Relaxed point defects in IrAsTe (P213)

Each is one defect in a periodic cell, named by the atoms that it adds and removes. Nearby atoms may have rearranged, and its site needn't be the most stable one. Unless it was free, the lattice is the bulk crystal's, which may come from another functional.

One Ir vacancy (As16Ir15Te16, charge +3), loosely relaxed in r2SCAN+rVV10:
47
Lattice="6.1834 -6.1834 -6.1834 6.1834 6.1834 -6.1834 6.1834 -6.1834 6.1834" pbc="T T T"
Te 13.093 -0.781 -10.108
Ir 9.356 0.078 -9.318
Ir 12.443 -3.152 -9.191
Te 10.041 -2.339 -8.492
Te 14.69 -5.366 -6.956
As 7.091 3.532 -6.997
As 6.917 -2.345 -6.901
As 13.124 -2.32 -6.941
Te 8.553 0.723 -6.907
Ir 12.319 -0.072 -6.251
Ir 9.176 -3.04 -6.109
As 10.031 -6.914 -5.437
Te 11.606 -3.85 -5.438
As 10.067 -0.792 -5.418
Te 5.424 2.337 -5.388
As 15.861 -6.992 -5.297
As 8.499 -3.871 -3.863
Te 6.94 -0.76 -3.851
Te 13.084 -6.914 -3.828
As 14.727 -3.83 -3.836
As 8.535 2.352 -3.827
Ir 9.325 -6.107 -3.166
Ir 3.183 0.078 -3.159
Ir 9.377 0.08 -3.151
Ir 6.258 -3.168 -3.052
Ir 12.439 -9.316 -3.016
Ir 12.449 -3.153 -3.003
Te 10.019 -8.484 -2.325
As 5.47 -5.435 -2.337
As 11.582 -5.412 -2.321
Te 3.878 -2.317 -2.345
Te 10.027 -2.344 -2.345
As 5.434 0.762 -2.328
Te 8.532 -5.423 -0.757
As 6.944 -2.311 -0.799
Te 2.244 0.712 -0.785
Ir 12.31 -6.253 -0.069
Ir 6.115 -0.064 -0.078
Ir 9.211 -9.194 0.082
Ir 3.076 -3.017 0.08
Ir 9.222 -2.992 0.082
Te 11.578 -10.124 0.723
Te 5.473 -3.833 0.719
As 10.051 -6.938 0.752
Te 6.996 -6.96 2.323
As 8.547 -3.842 2.361
As 5.393 -5.298 3.53

One Ir vacancy (As16Ir15Te16, charge -3), relaxed in r2SCAN+rVV10:
47
Lattice="6.1834 -6.1834 -6.1834 6.1834 6.1834 -6.1834 6.1834 -6.1834 6.1834" pbc="T T T"
Te 13.115 -0.784 -10.129
Ir 12.432 -3.162 -9.199
As 11.639 0.726 -8.553
Te 10.023 -2.33 -8.523
As 13.122 -2.332 -6.951
As 6.999 3.907 -6.957
Te 14.74 -5.451 -6.909
Te 8.519 0.758 -6.922
Ir 12.303 -0.082 -6.265
Ir 9.227 -3.034 -6.12
Ir 9.226 3.133 -6.118
Te 5.463 2.366 -5.463
As 16.258 -6.965 -5.361
Te 11.622 -3.859 -5.441
As 10.028 -0.761 -5.434
Te 13.118 -6.93 -3.856
As 8.52 -3.855 -3.857
As 14.708 -3.85 -3.85
As 8.521 2.328 -3.852
Te 6.925 -0.771 -3.847
Te 13.087 -0.731 -3.815
Ir 9.336 -6.112 -3.153
Ir 3.171 0.071 -3.163
Ir 9.338 0.079 -3.185
Ir 15.489 -6.112 -3.145
Ir 6.244 -3.158 -3.035
Ir 12.447 -3.185 -3.022
Te 10.027 -8.508 -2.347
As 11.616 -5.425 -2.341
Te 3.847 -2.337 -2.344
Te 10.033 -2.323 -2.334
As 5.422 0.76 -2.339
Te 8.525 -5.437 -0.756
As 6.932 -2.335 -0.761
Te 2.252 0.763 -0.779
As 13.092 -8.554 -0.736
Ir 12.295 -6.263 -0.066
Ir 6.112 -0.072 -0.082
Ir 9.217 -9.195 0.068
Ir 9.188 -3.021 0.075
Te 11.596 -10.156 0.736
Te 5.449 -3.866 0.748
As 3.816 -0.741 0.723
As 10.031 -6.951 0.753
As 8.522 -3.853 2.331
Ir 6.253 -3.145 3.126
As 5.415 -5.359 3.896

One Ir vacancy (As16Ir15Te16, charge +2, atomic moments summing to 0.7 μB), loosely relaxed in r2SCAN+rVV10:
47
Lattice="6.1834 -6.1834 -6.1834 6.1834 6.1834 -6.1834 6.1834 -6.1834 6.1834" pbc="T T T"
Te 13.1 -0.775 -10.105
Ir 9.338 0.076 -9.325
Ir 12.438 -3.153 -9.196
Te 10.032 -2.334 -8.505
As 7.065 3.608 -6.983
Te 14.697 -5.388 -6.937
As 6.917 -2.345 -6.902
As 13.126 -2.322 -6.942
Te 8.547 0.729 -6.914
Ir 12.308 -0.073 -6.26
Ir 9.179 -3.044 -6.119
As 10.034 -6.921 -5.433
Te 11.609 -3.851 -5.438
As 10.054 -0.789 -5.418
Te 5.422 2.342 -5.401
As 16.019 -6.972 -5.337
As 8.503 -3.866 -3.861
Te 13.1 -6.92 -3.838
As 14.721 -3.837 -3.839
Te 6.935 -0.76 -3.847
As 8.531 2.346 -3.829
Ir 9.328 -6.108 -3.17
Ir 3.171 0.075 -3.156
Ir 9.367 0.077 -3.149
Ir 12.435 -9.321 -3.014
Ir 6.258 -3.167 -3.04
Ir 12.443 -3.151 -3.007
Te 10.018 -8.489 -2.329
As 5.456 -5.436 -2.349
As 11.592 -5.419 -2.328
Te 3.871 -2.324 -2.343
Te 10.021 -2.344 -2.343
As 5.429 0.762 -2.33
Te 8.525 -5.426 -0.759
As 6.944 -2.312 -0.784
Te 2.246 0.709 -0.776
Ir 12.307 -6.251 -0.067
Ir 6.11 -0.066 -0.077
Ir 9.214 -9.193 0.08
Ir 3.065 -3.023 0.08
Ir 9.213 -3.003 0.078
Te 11.596 -10.114 0.734
Te 5.464 -3.839 0.723
As 10.043 -6.937 0.752
Te 6.981 -6.956 2.314
As 8.538 -3.842 2.352
As 5.403 -5.322 3.597

One Ir vacancy (As16Ir15Te16, charge +4, atomic moments summing to 0.7 μB), loosely relaxed in r2SCAN+rVV10:
47
Lattice="6.1834 -6.1834 -6.1834 6.1834 6.1834 -6.1834 6.1834 -6.1834 6.1834" pbc="T T T"
Te 13.111 -0.765 -10.035
Ir 9.358 0.085 -9.316
Ir 12.439 -3.156 -9.205
Te 10.041 -2.34 -8.495
Te 14.695 -5.375 -6.96
As 7.098 3.514 -7.014
As 6.931 -2.351 -6.894
As 13.121 -2.333 -6.946
Te 8.545 0.719 -6.907
Ir 12.312 -0.08 -6.256
Ir 9.188 -3.046 -6.115
As 10.031 -6.916 -5.438
Te 11.606 -3.861 -5.436
As 10.062 -0.799 -5.424
Te 5.426 2.329 -5.396
As 15.845 -7.002 -5.29
As 8.506 -3.849 -3.863
Te 6.941 -0.753 -3.851
Te 13.08 -6.915 -3.826
As 14.724 -3.828 -3.845
As 8.537 2.359 -3.839
Ir 9.32 -6.096 -3.171
Ir 3.178 0.081 -3.162
Ir 9.373 0.081 -3.164
Ir 12.443 -9.316 -3.006
Ir 6.262 -3.161 -3.037
Ir 12.447 -3.156 -3.01
Te 10.019 -8.478 -2.325
As 5.458 -5.413 -2.319
As 11.581 -5.411 -2.317
Te 3.879 -2.313 -2.346
Te 10.032 -2.334 -2.343
As 5.427 0.748 -2.317
Te 8.528 -5.424 -0.756
As 6.957 -2.311 -0.789
Te 2.259 0.707 -0.791
Ir 12.306 -6.26 -0.071
Ir 6.117 -0.069 -0.076
Ir 9.211 -9.2 0.077
Ir 3.077 -3.018 0.077
Ir 9.225 -2.997 0.082
Te 5.47 -3.834 0.719
Te 11.586 -10.089 0.765
As 10.047 -6.941 0.751
Te 6.997 -6.967 2.316
As 8.541 -3.841 2.357
As 5.376 -5.291 3.467

One Ir vacancy (As16Ir15Te16, charge -2, atomic moments summing to 0.7 μB), relaxed in r2SCAN+rVV10:
47
Lattice="6.1834 -6.1834 -6.1834 6.1834 6.1834 -6.1834 6.1834 -6.1834 6.1834" pbc="T T T"
Te 13.128 -0.785 -10.122
Ir 12.431 -3.162 -9.199
As 11.64 0.725 -8.551
Te 10.022 -2.33 -8.519
Te 14.732 -5.446 -6.918
As 13.126 -2.33 -6.948
Te 8.524 0.755 -6.923
As 6.995 3.838 -6.949
Ir 12.307 -0.078 -6.263
Ir 9.22 -3.025 -6.116
As 16.227 -6.956 -5.37
Te 11.62 -3.853 -5.438
As 10.035 -0.758 -5.431
Te 5.441 2.354 -5.441
Te 13.119 -6.927 -3.851
As 8.517 -3.86 -3.857
Te 6.928 -0.774 -3.851
As 14.703 -3.847 -3.848
As 8.521 2.332 -3.848
Ir 9.341 -6.113 -3.157
Ir 3.176 0.074 -3.169
Ir 9.341 0.081 -3.188
Ir 15.494 -6.109 -3.144
Ir 6.243 -3.17 -3.046
Ir 12.435 -3.16 -3.019
Te 10.026 -8.508 -2.343
As 11.615 -5.419 -2.34
Te 3.848 -2.334 -2.349
Te 10.02 -2.319 -2.337
As 5.427 0.755 -2.337
Te 8.528 -5.44 -0.758
As 6.927 -2.33 -0.771
Te 2.279 0.757 -0.774
As 13.094 -8.559 -0.742
Ir 12.297 -6.263 -0.069
Ir 6.118 -0.069 -0.077
Ir 9.217 -9.205 0.068
Ir 3.042 -3.032 0.069
Ir 9.184 -3.022 0.073
Te 11.602 -10.169 0.719
Te 5.448 -3.861 0.744
As 3.835 -0.735 0.731
As 10.033 -6.958 0.752
As 8.522 -3.847 2.336
Te 6.911 -6.906 2.366
Ir 6.253 -3.143 3.134
As 5.403 -5.356 3.882

One As vacancy (As15Ir16Te16, charge -1, atomic moments summing to 1.5 μB), loosely relaxed in r2SCAN+rVV10:
47
Lattice="6.1834 -6.1834 -6.1834 6.1834 6.1834 -6.1834 6.1834 -6.1834 6.1834" pbc="T T T"
Ir 12.436 -3.147 -9.211
Te 10.036 -2.326 -8.542
Te 8.527 -5.395 -6.897
As 13.131 -2.338 -6.931
Te 8.523 0.776 -6.938
Ir 12.309 -0.068 -6.256
Ir 9.224 -2.942 -6.178
As 10.043 -6.939 -5.41
Te 5.478 -3.857 -5.41
Te 11.596 -3.852 -5.432
As 10.045 -0.732 -5.445
Te 6.941 -0.786 -3.853
Te 6.984 -6.892 -3.844
Te 13.12 -6.949 -3.841
As 14.713 -3.85 -3.85
Te 13.111 -0.769 -3.839
As 8.518 2.326 -3.848
Ir 15.528 -6.118 -3.165
Ir 3.16 0.076 -3.15
Ir 9.329 0.059 -3.183
Ir 9.413 -6.182 -3.137
Ir 12.432 -3.177 -3.034
Ir 6.178 -3.132 -2.962
Te 9.833 -2.517 -2.546
Te 10.034 -8.548 -2.324
As 5.425 -5.411 -2.326
As 11.622 -5.43 -2.329
Te 3.82 -2.322 -2.325
As 11.587 0.725 -2.335
As 5.444 0.761 -2.344
As 13.121 -8.498 -0.768
Te 8.531 -5.42 -0.788
As 13.094 -2.325 -0.773
Te 8.541 0.742 -0.766
As 6.924 -2.324 -0.738
Ir 12.302 -6.249 -0.071
Ir 6.126 -0.068 -0.071
Ir 12.305 -0.072 -0.072
Ir 9.227 -9.224 0.075
Ir 3.016 -3.011 0.071
Ir 9.196 -3.036 0.068
Te 11.612 -3.842 0.738
As 10.038 -0.783 0.733
As 10.024 -6.939 0.751
Te 5.428 -3.854 0.762
As 8.52 -3.85 2.344
Ir 6.242 -3.182 3.167

One As vacancy (As15Ir16Te16, charge -3, atomic moments summing to 1.6 μB), loosely relaxed in r2SCAN+rVV10:
47
Lattice="6.1834 -6.1834 -6.1834 6.1834 6.1834 -6.1834 6.1834 -6.1834 6.1834" pbc="T T T"
Te 10.058 -2.317 -8.558
Te 8.529 -5.377 -6.903
As 13.119 -2.353 -6.934
As 6.953 -2.329 -6.927
Te 8.529 0.775 -6.939
Ir 12.295 -0.078 -6.256
Ir 9.228 -2.959 -6.198
Ir 15.403 -3.039 -6.104
As 10.035 -6.934 -5.411
Te 5.466 -3.859 -5.389
Te 11.559 -3.868 -5.419
As 10.026 -0.76 -5.428
Te 6.962 -0.841 -3.867
Te 6.988 -6.898 -3.843
Te 13.128 -6.948 -3.844
As 14.706 -3.845 -3.842
Te 13.106 -0.765 -3.841
As 8.524 2.316 -3.846
Ir 15.541 -6.11 -3.181
Ir 9.339 0.069 -3.163
Ir 9.408 -6.189 -3.141
Ir 6.156 -3.15 -2.961
Ir 12.433 -3.167 -3.028
Ir 6.27 3.035 -3.047
Te 9.873 -2.486 -2.501
As 5.452 0.747 -2.368
Te 10.035 -8.548 -2.316
As 5.434 -5.406 -2.331
As 11.615 -5.423 -2.338
Te 3.808 -2.291 -2.323
As 11.593 0.732 -2.329
Te 8.515 -5.397 -0.813
As 6.934 -2.341 -0.759
As 13.1 -2.323 -0.772
Te 8.533 0.744 -0.756
Ir 12.298 -6.255 -0.076
Ir 6.119 -0.082 -0.079
Ir 12.311 -0.068 -0.072
Ir 3.007 -3.005 0.079
Ir 9.212 -3.021 0.069
Te 11.618 -3.844 0.736
As 10.045 -0.776 0.736
As 10.008 -6.929 0.755
Te 5.429 -3.853 0.763
As 8.529 -3.84 2.332
Ir 9.314 -6.091 3.03
Ir 6.243 -3.177 3.177

One As vacancy (As15Ir16Te16, charge -2, atomic moments summing to 0.8 μB), loosely relaxed in r2SCAN+rVV10:
47
Lattice="6.1834 -6.1834 -6.1834 6.1834 6.1834 -6.1834 6.1834 -6.1834 6.1834" pbc="T T T"
Te 10.046 -2.317 -8.554
Te 8.526 -5.396 -6.902
As 13.12 -2.353 -6.929
As 6.946 -2.327 -6.936
Te 8.53 0.77 -6.942
Ir 12.299 -0.079 -6.257
Ir 9.226 -2.962 -6.191
Ir 9.193 3.168 -6.111
As 10.039 -6.945 -5.417
Te 5.47 -3.86 -5.4
Te 11.574 -3.868 -5.421
As 10.031 -0.753 -5.433
Te 6.955 -0.808 -3.857
Te 6.983 -6.898 -3.844
Te 13.13 -6.942 -3.844
As 14.707 -3.839 -3.843
Te 13.104 -0.763 -3.836
As 8.522 2.322 -3.847
Ir 9.413 -6.175 -3.151
Ir 15.541 -6.105 -3.18
Ir 9.339 0.068 -3.168
Ir 12.427 -3.166 -3.03
Ir 6.166 -3.134 -2.968
Ir 6.261 3.034 -3.034
Te 9.862 -2.494 -2.506
As 5.444 0.754 -2.355
Te 10.031 -8.541 -2.32
As 5.436 -5.403 -2.329
As 11.623 -5.426 -2.33
Te 3.811 -2.299 -2.325
As 11.591 0.738 -2.328
Te 8.526 -5.415 -0.796
As 6.933 -2.336 -0.751
As 13.097 -2.329 -0.772
Te 8.533 0.742 -0.757
Ir 12.302 -6.256 -0.074
Ir 6.12 -0.079 -0.077
Ir 12.308 -0.074 -0.073
Ir 9.223 -9.222 0.076
Ir 9.21 -3.03 0.067
Te 11.615 -3.846 0.74
As 10.042 -0.783 0.732
As 10.019 -6.935 0.757
Te 5.429 -3.857 0.759
As 8.521 -3.841 2.335
Ir 9.322 -6.095 3.027
Ir 6.24 -3.17 3.169

One As vacancy (As15Ir16Te16, charge -4, atomic moments summing to 0.8 μB), loosely relaxed in r2SCAN+rVV10:
47
Lattice="6.1834 -6.1834 -6.1834 6.1834 6.1834 -6.1834 6.1834 -6.1834 6.1834" pbc="T T T"
Te 10.069 -2.307 -8.553
Te 8.522 -5.372 -6.912
As 6.954 -2.32 -6.938
As 13.125 -2.344 -6.94
Te 8.523 0.782 -6.946
Ir 12.29 -0.071 -6.257
Ir 9.224 -2.964 -6.195
Ir 15.404 -3.048 -6.102
As 10.035 -6.928 -5.409
Te 5.47 -3.858 -5.386
Te 11.562 -3.867 -5.418
As 10.027 -0.764 -5.426
Te 6.965 -0.847 -3.867
Te 13.131 -6.955 -3.844
Te 7.001 -6.903 -3.85
As 14.707 -3.84 -3.842
Te 13.111 -0.774 -3.847
As 8.525 2.315 -3.842
Ir 15.543 -6.105 -3.181
Ir 9.343 0.065 -3.166
Ir 9.408 -6.206 -3.142
Ir 12.431 -3.173 -3.022
Ir 6.136 -3.142 -2.965
Ir 6.272 3.033 -3.044
Te 9.871 -2.492 -2.498
As 5.45 0.75 -2.365
Te 10.051 -8.553 -2.302
As 5.434 -5.398 -2.332
As 11.603 -5.424 -2.333
Te 3.803 -2.28 -2.306
As 11.589 0.733 -2.329
Te 8.514 -5.391 -0.83
As 6.932 -2.336 -0.769
As 13.102 -2.32 -0.772
Te 8.526 0.748 -0.764
Ir 12.297 -6.255 -0.072
Ir 6.12 -0.081 -0.076
Ir 12.311 -0.066 -0.074
Ir 3.006 -3.002 0.086
Ir 9.211 -3.025 0.077
Te 11.615 -3.854 0.743
As 10.043 -0.779 0.737
As 10.007 -6.931 0.754
Te 5.427 -3.854 0.764
As 8.533 -3.843 2.333
Ir 9.314 -6.093 3.027
Ir 6.253 -3.186 3.168

One Te vacancy (As16Ir16Te15, charge +2), loosely relaxed in r2SCAN+rVV10:
47
Lattice="6.1834 -6.1834 -6.1834 6.1834 6.1834 -6.1834 6.1834 -6.1834 6.1834" pbc="T T T"
Te 13.111 -0.758 -10.041
Te 10.039 -2.328 -8.508
As 11.608 0.755 -8.522
As 6.94 -2.341 -6.934
As 13.115 -2.334 -6.946
Te 8.519 0.736 -6.929
Ir 12.3 -0.086 -6.268
Ir 9.212 3.143 -6.104
Ir 9.209 -3.044 -6.04
Te 11.646 -3.874 -5.426
As 10.048 -0.751 -5.406
Te 13.107 -6.952 -3.859
As 8.463 -3.907 -3.907
As 14.732 -3.856 -3.877
Te 13.118 -0.784 -3.86
Te 6.949 -0.735 -3.859
As 8.495 2.375 -3.855
Ir 15.504 -6.103 -3.171
Ir 9.35 -6.033 -3.151
Ir 9.312 0.172 -3.215
Ir 6.326 -3.176 -3.034
Ir 12.527 -3.211 -3.048
Ir 6.256 3.014 -3.02
As 11.588 0.725 -2.355
Te 10.043 -8.498 -2.33
As 11.638 -5.414 -2.318
Te 3.86 -2.33 -2.333
As 5.421 0.747 -2.341
As 13.09 -2.353 -0.779
As 6.958 -2.324 -0.75
Te 2.332 0.74 -0.757
Te 8.514 0.764 -0.784
Te 8.513 -5.421 -0.727
Ir 12.294 -6.27 -0.068
Ir 6.11 -0.079 -0.09
Ir 12.288 -0.087 -0.089
Ir 9.205 -9.206 0.073
Ir 9.171 -3.051 0.159
Te 11.609 -10.052 0.734
As 10.029 -6.95 0.747
Te 5.441 -3.863 0.733
As 10.013 -0.78 0.711
Te 11.599 -3.868 0.76
As 3.846 -0.76 0.76
As 8.519 -3.876 2.361
Ir 9.345 -6.108 3.009
Ir 6.265 -3.173 3.149

One Te vacancy (As16Ir16Te15, charge +1, atomic moments summing to 0.7 μB), loosely relaxed in r2SCAN+rVV10:
47
Lattice="6.1834 -6.1834 -6.1834 6.1834 6.1834 -6.1834 6.1834 -6.1834 6.1834" pbc="T T T"
Te 13.115 -0.759 -10.046
Te 10.032 -2.336 -8.51
As 13.118 -2.342 -6.945
Te 8.523 0.739 -6.932
Ir 12.305 -0.087 -6.265
Ir 9.207 3.149 -6.104
Ir 9.203 -3.033 -6.044
Te 11.632 -3.868 -5.424
As 10.048 -0.751 -5.397
As 8.486 -3.891 -3.881
As 14.709 -3.858 -3.869
Te 13.116 -0.783 -3.856
Te 6.951 -0.738 -3.857
As 8.503 2.356 -3.852
Te 13.109 -6.942 -3.849
Ir 9.349 -6.056 -3.154
Ir 15.52 -6.108 -3.171
Ir 9.318 0.139 -3.197
Ir 6.319 -3.167 -3.032
Ir 12.487 -3.195 -3.05
Ir 6.255 3.014 -3.026
As 11.589 0.723 -2.353
Te 10.041 -8.503 -2.328
As 5.434 -5.429 -2.34
As 11.621 -5.397 -2.319
Te 3.855 -2.339 -2.337
As 5.425 0.749 -2.34
As 13.118 -8.526 -0.753
As 13.086 -2.35 -0.783
As 6.971 -2.323 -0.755
Te 2.33 0.751 -0.756
Te 8.523 0.756 -0.774
Te 8.52 -5.418 -0.736
Ir 12.294 -6.27 -0.072
Ir 6.114 -0.078 -0.085
Ir 12.289 -0.087 -0.087
Ir 9.209 -9.203 0.072
Ir 9.185 -3.049 0.126
Te 11.609 -10.053 0.737
Te 5.443 -3.861 0.73
Te 11.605 -3.866 0.745
As 10.017 -0.784 0.716
As 10.028 -6.946 0.751
As 3.848 -0.76 0.755
As 8.519 -3.868 2.344
Ir 9.346 -6.112 3.018
Ir 6.255 -3.168 3.145

One interstitial Ir atom (As16Ir17Te16, charge +1), loosely relaxed in r2SCAN+rVV10:
49
Lattice="6.1834 -6.1834 -6.1834 6.1834 6.1834 -6.1834 6.1834 -6.1834 6.1834" pbc="T T T"
Te 13.112 -0.77 -10.024
Te 10.043 -2.326 -8.521
As 11.601 0.731 -8.518
Te 8.331 1.074 -7.223
As 7.073 -2.63 -6.979
As 13.166 -2.336 -6.962
Ir 12.342 -0.081 -6.263
Ir 9.308 -3.193 -6.071
Ir 8.11 -0.87 -5.777
As 10.061 -6.957 -5.377
Te 5.404 -3.887 -5.389
Te 11.698 -3.877 -5.423
As 10.324 -0.906 -5.326
As 14.707 -3.829 -3.902
As 8.528 2.311 -3.87
Te 13.12 -6.948 -3.821
As 8.51 -3.898 -3.817
Te 6.781 -0.794 -3.711
Ir 9.324 -6.12 -3.159
Ir 15.518 -6.1 -3.22
Ir 9.344 0.033 -3.171
Ir 3.145 0.086 -3.134
Ir 6.207 -3.194 -2.988
Ir 12.429 -3.142 -3.04
Ir 6.249 3.018 -3.035
Te 10.034 -8.523 -2.35
As 11.538 -5.363 -2.373
Te 3.829 -2.318 -2.339
Te 10.005 -2.344 -2.334
As 11.614 0.738 -2.334
As 5.38 0.817 -2.26
Te 8.503 -5.395 -0.768
As 13.114 -2.291 -0.769
Te 8.524 0.764 -0.776
As 6.91 -2.346 -0.734
Te 2.365 0.674 -0.722
Ir 12.043 -6.03 -0.079
Ir 12.287 -0.076 -0.062
Ir 9.237 -9.188 0.05
Ir 6.123 -0.073 -0.037
Ir 3.035 -2.967 0.066
Ir 9.178 -3.002 0.072
As 10.015 -0.756 0.735
As 9.969 -6.893 0.776
Te 5.411 -3.874 0.75
Te 11.556 -3.737 0.766
As 8.525 -3.845 2.342
Te 6.975 -6.934 2.354
Ir 6.253 -3.186 3.151

One interstitial Ir atom (As16Ir17Te16, charge +3), loosely relaxed in r2SCAN+rVV10:
49
Lattice="6.1834 -6.1834 -6.1834 6.1834 6.1834 -6.1834 6.1834 -6.1834 6.1834" pbc="T T T"
Te 13.113 -0.765 -10.03
Te 10.035 -2.321 -8.533
As 11.601 0.729 -8.523
Te 8.289 1.074 -7.23
As 7.066 -2.642 -7.009
As 13.172 -2.337 -6.97
As 6.941 3.901 -6.934
Ir 12.337 -0.099 -6.257
Ir 9.307 -3.15 -6.088
Ir 8.05 -0.863 -5.702
As 10.062 -6.965 -5.386
Te 5.423 -3.878 -5.393
Te 11.708 -3.871 -5.42
As 10.318 -0.916 -5.352
As 14.744 -3.821 -3.905
As 8.508 2.321 -3.87
Te 13.115 -6.956 -3.824
As 8.523 -3.901 -3.822
Te 6.81 -0.781 -3.569
Ir 9.33 -6.13 -3.167
Ir 15.514 -6.096 -3.205
Ir 9.315 0.024 -3.217
Ir 3.15 0.086 -3.134
Ir 6.232 -3.196 -2.977
Ir 12.47 -3.167 -3.019
Ir 6.241 3.02 -3.035
Te 10.031 -8.536 -2.359
As 11.523 -5.359 -2.416
Te 10.022 -2.354 -2.341
Te 3.847 -2.316 -2.331
As 11.609 0.738 -2.348
As 5.344 0.853 -2.252
Te 8.504 -5.396 -0.769
Te 8.53 0.765 -0.775
As 6.918 -2.352 -0.711
Te 2.365 0.683 -0.72
Ir 12.039 -6.02 -0.127
Ir 12.29 -0.063 -0.07
Ir 9.247 -9.189 0.043
Ir 6.116 -0.075 -0.039
Ir 3.032 -2.988 0.066
Ir 9.186 -2.999 0.065
As 10.02 -0.751 0.739
As 9.968 -6.907 0.786
Te 5.41 -3.883 0.751
Te 11.549 -3.731 0.758
As 8.523 -3.848 2.33
Te 6.981 -6.944 2.364
Ir 6.25 -3.195 3.142

One interstitial Ir atom (As16Ir17Te16, charge -1), loosely relaxed in r2SCAN+rVV10:
49
Lattice="6.1834 -6.1834 -6.1834 6.1834 6.1834 -6.1834 6.1834 -6.1834 6.1834" pbc="T T T"
Te 13.105 -0.763 -10.022
Te 10.037 -2.34 -8.465
As 11.599 0.742 -8.507
Te 8.303 1.096 -7.186
As 13.156 -2.341 -6.955
Te 8.517 -5.402 -6.916
As 6.924 3.909 -6.923
Ir 12.35 -0.08 -6.259
Ir 15.39 -3.026 -6.126
Ir 9.442 -3.222 -5.988
Ir 8.199 -0.955 -5.922
As 10.034 -6.925 -5.416
Te 5.403 -3.87 -5.396
Te 11.755 -3.922 -5.404
As 10.357 -0.964 -5.259
Te 13.122 -6.958 -3.853
As 14.717 -3.838 -3.883
As 8.522 2.3 -3.873
As 8.535 -3.886 -3.815
Te 6.851 -0.776 -3.826
Ir 9.319 -6.118 -3.162
Ir 15.523 -6.102 -3.197
Ir 9.373 0.047 -3.139
Ir 3.144 0.09 -3.129
Ir 6.226 -3.178 -3.004
Ir 12.449 -3.157 -3.019
Ir 6.246 3.02 -3.025
Te 9.995 -8.527 -2.365
As 11.544 -5.402 -2.376
Te 3.843 -2.303 -2.334
Te 10.024 -2.344 -2.309
As 5.406 0.788 -2.288
As 12.889 -8.484 -0.84
Te 8.511 -5.401 -0.754
Te 8.528 0.745 -0.764
As 6.924 -2.354 -0.75
Ir 11.996 -6.153 -0.107
Ir 6.144 -0.098 -0.062
Ir 12.294 -0.063 -0.061
Ir 3.042 -2.956 0.074
Ir 9.195 -3.007 0.087
Te 5.41 -3.88 0.73
As 9.936 -6.941 0.781
Te 11.574 -3.79 0.772
As 10.029 -0.759 0.756
Te 6.979 -6.939 2.365
As 8.523 -3.834 2.361
Ir 6.222 -3.182 3.123
As 5.438 -5.433 3.854

One interstitial Ir atom (As16Ir17Te16, charge -3), loosely relaxed in r2SCAN+rVV10:
49
Lattice="6.1834 -6.1834 -6.1834 6.1834 6.1834 -6.1834 6.1834 -6.1834 6.1834" pbc="T T T"
Te 13.101 -0.762 -10.041
As 11.58 0.75 -8.519
Te 10.066 -2.302 -8.446
Te 8.334 1.053 -7.173
As 13.147 -2.326 -6.972
Te 14.706 -5.426 -6.936
Ir 12.358 -0.068 -6.305
Ir 9.32 -3.281 -6.082
Ir 15.379 -3.019 -6.13
Ir 8.284 -0.901 -5.764
As 10.031 -6.948 -5.414
Te 5.406 -3.863 -5.407
Te 11.679 -3.911 -5.42
As 10.453 -1.058 -5.159
Te 13.11 -6.953 -3.859
As 14.693 -3.839 -3.896
As 8.519 2.321 -3.867
As 8.521 -3.878 -3.841
Te 6.84 -0.769 -3.775
Ir 9.318 -6.106 -3.169
Ir 15.497 -6.086 -3.214
Ir 9.331 0.115 -3.114
Ir 6.216 -3.183 -2.998
Ir 12.434 -3.167 -3.042
Ir 6.252 3.026 -3.043
As 11.548 -5.396 -2.366
Te 10.022 -8.503 -2.343
Te 3.838 -2.304 -2.339
Te 10.033 -2.305 -2.296
As 5.372 0.821 -2.278
As 13.074 -8.508 -0.804
Te 8.516 -5.394 -0.766
As 13.094 -2.287 -0.767
Te 2.316 0.713 -0.764
As 6.908 -2.357 -0.745
Ir 12.038 -6.15 -0.103
Ir 6.123 -0.089 -0.06
Ir 12.292 -0.068 -0.084
Ir 3.028 -2.964 0.063
Ir 9.184 -3.016 0.08
As 9.969 -6.946 0.768
Te 5.391 -3.907 0.753
Te 11.566 -3.805 0.768
As 10.031 -0.775 0.769
Te 6.985 -6.961 2.315
As 8.531 -3.831 2.354
Ir 9.318 -6.104 3.039
Ir 6.241 -3.166 3.136
As 5.418 -5.416 3.839

One interstitial Ir atom (As16Ir17Te16, charge +2, atomic moments summing to 0.8 μB), loosely relaxed in r2SCAN+rVV10:
49
Lattice="6.1834 -6.1834 -6.1834 6.1834 6.1834 -6.1834 6.1834 -6.1834 6.1834" pbc="T T T"
Te 13.11 -0.77 -10.03
Te 10.041 -2.323 -8.53
As 11.6 0.73 -8.525
Te 8.327 1.059 -7.205
As 7.074 -2.646 -6.99
As 13.171 -2.333 -6.966
Ir 12.336 -0.086 -6.264
Ir 9.311 -3.18 -6.084
Ir 8.074 -0.882 -5.714
As 10.059 -6.959 -5.38
Te 5.417 -3.881 -5.386
Te 11.705 -3.873 -5.428
As 10.32 -0.913 -5.345
As 14.72 -3.824 -3.902
As 8.519 2.317 -3.873
Te 13.112 -6.948 -3.816
As 8.519 -3.9 -3.822
Te 6.795 -0.786 -3.623
Ir 9.324 -6.124 -3.16
Ir 15.513 -6.098 -3.21
Ir 9.319 0.028 -3.196
Ir 3.145 0.084 -3.138
Ir 6.223 -3.196 -2.975
Ir 12.441 -3.144 -3.041
Ir 6.248 3.016 -3.034
Te 10.035 -8.528 -2.358
As 11.528 -5.35 -2.394
Te 3.838 -2.319 -2.338
Te 10.011 -2.347 -2.34
As 11.608 0.737 -2.343
As 5.355 0.836 -2.257
Te 8.501 -5.396 -0.765
As 13.118 -2.289 -0.769
Te 8.525 0.766 -0.772
As 6.914 -2.348 -0.717
Te 2.363 0.675 -0.725
Ir 12.054 -6.018 -0.113
Ir 12.286 -0.071 -0.068
Ir 9.247 -9.187 0.044
Ir 6.117 -0.074 -0.037
Ir 3.035 -2.976 0.065
Ir 9.182 -3 0.066
As 10.016 -0.752 0.738
As 9.979 -6.896 0.775
Te 5.41 -3.876 0.754
Te 11.553 -3.733 0.757
As 8.526 -3.845 2.333
Te 6.976 -6.934 2.353
Ir 6.255 -3.192 3.151
